Relaxed structures: P4/mmm MnAl(001) on Im-3m V(100)

5 cells of MnAl(001) on 4 of V(100), with [2-10] along [001]; the film is strained by −4.5% and −4.5% in the plane and +5.0% along its normal. The learned potential PET-MAD placed the film on the substrate, for up to three pairs of terminations. DFT then relaxed up to 6 Å on each side of the interface, with the rest of the substrate held and the rest of the film rigid, and the same atoms of each slab alone.

The interface (20 Al, 20 Mn and 32 V atoms), relaxed in r2SCAN+rVV10:
72
Lattice="5.9578 0 0 0 5.9578 0 0 0 38.4" pbc="T T F"
V 1.486 1.482 6.766
V 4.465 1.482 6.766
V 1.486 4.461 6.766
V 4.465 4.461 6.766
V 2.978 2.973 8.102
V 5.957 2.973 8.102
V 2.978 5.952 8.102
V 5.957 5.952 8.102
V 1.489 1.487 9.601
V 4.467 1.487 9.601
V 1.489 4.466 9.601
V 4.467 4.466 9.601
V 0 2.977 11.126
V 2.979 2.977 11.126
V 0 5.956 11.126
V 2.979 5.956 11.126
V 1.489 1.489 12.57
V 4.467 1.489 12.585
V 1.489 4.468 12.585
V 4.467 4.468 12.607
V 3.001 0.022 14.073
V 2.956 3.003 14.073
V 5.933 2.958 14.073
V 0.02 5.935 14.073
V 4.467 1.491 15.508
V 1.487 4.47 15.507
V 1.487 1.491 15.611
V 4.467 4.47 15.598
V 3.201 0.329 17.153
V 5.732 2.654 17.153
V 2.65 3.205 17.153
V 0.325 5.735 17.153
Mn 1.488 1.492 18.721
Mn 5.021 0.325 18.969
Mn 3.912 2.659 18.969
Mn 0.321 3.916 18.969
Mn 2.655 5.025 18.969
Al 3.253 0.895 20.777
Al 5.68 2.087 20.777
Al 2.084 3.257 20.777
Al 4.466 4.47 20.784
Al 0.892 5.684 20.777
Mn 5.068 0.304 22.655
Mn 1.488 1.492 22.698
Mn 3.865 2.679 22.655
Mn 0.3 3.869 22.655
Mn 2.675 5.072 22.655
Al 3.275 0.896 24.519
Al 5.658 2.087 24.519
Al 2.083 3.279 24.519
Al 4.466 4.47 24.519
Al 0.892 5.662 24.519
Mn 5.062 0.3 26.366
Mn 1.487 1.492 26.366
Mn 3.871 2.683 26.366
Mn 0.296 3.875 26.366
Mn 2.679 5.066 26.366
Al 3.275 0.896 28.214
Al 5.658 2.087 28.214
Al 2.083 3.279 28.214
Al 4.466 4.47 28.214
Al 0.892 5.662 28.214
Mn 5.062 0.3 30.061
Mn 1.487 1.492 30.061
Mn 3.871 2.683 30.061
Mn 0.296 3.875 30.061
Mn 2.679 5.066 30.061
Al 3.275 0.896 31.909
Al 5.658 2.087 31.909
Al 2.083 3.279 31.909
Al 4.466 4.47 31.909
Al 0.892 5.662 31.909

The strained slab of P4/mmm MnAl(001) alone (20 Al and 20 Mn atoms), relaxed in r2SCAN+rVV10:
40
Lattice="5.9578 0 0 0 5.9578 0 0 0 26.88" pbc="T T F"
Mn 5.062 0.302 6.96
Mn 1.487 1.493 6.96
Mn 3.87 2.685 6.96
Mn 0.295 3.877 6.96
Mn 2.678 5.068 6.96
Al 3.274 0.898 8.825
Al 5.657 2.089 8.825
Al 2.083 3.281 8.825
Al 4.466 4.472 8.825
Al 0.891 5.664 8.825
Mn 5.061 0.302 10.671
Mn 1.487 1.493 10.671
Mn 3.87 2.685 10.671
Mn 0.295 3.877 10.671
Mn 2.678 5.068 10.671
Al 3.274 0.898 12.516
Al 5.657 2.089 12.516
Al 2.083 3.281 12.516
Al 4.466 4.472 12.516
Al 0.891 5.664 12.516
Mn 5.061 0.302 14.364
Mn 1.487 1.493 14.364
Mn 3.87 2.685 14.364
Mn 0.295 3.877 14.364
Mn 2.678 5.068 14.364
Al 3.274 0.898 16.211
Al 5.657 2.089 16.211
Al 2.083 3.281 16.211
Al 4.466 4.472 16.211
Al 0.891 5.664 16.211
Mn 5.061 0.302 18.059
Mn 1.487 1.493 18.059
Mn 3.87 2.685 18.059
Mn 0.295 3.877 18.059
Mn 2.678 5.068 18.059
Al 3.274 0.898 19.907
Al 5.657 2.089 19.907
Al 2.083 3.281 19.907
Al 4.466 4.472 19.907
Al 0.891 5.664 19.907
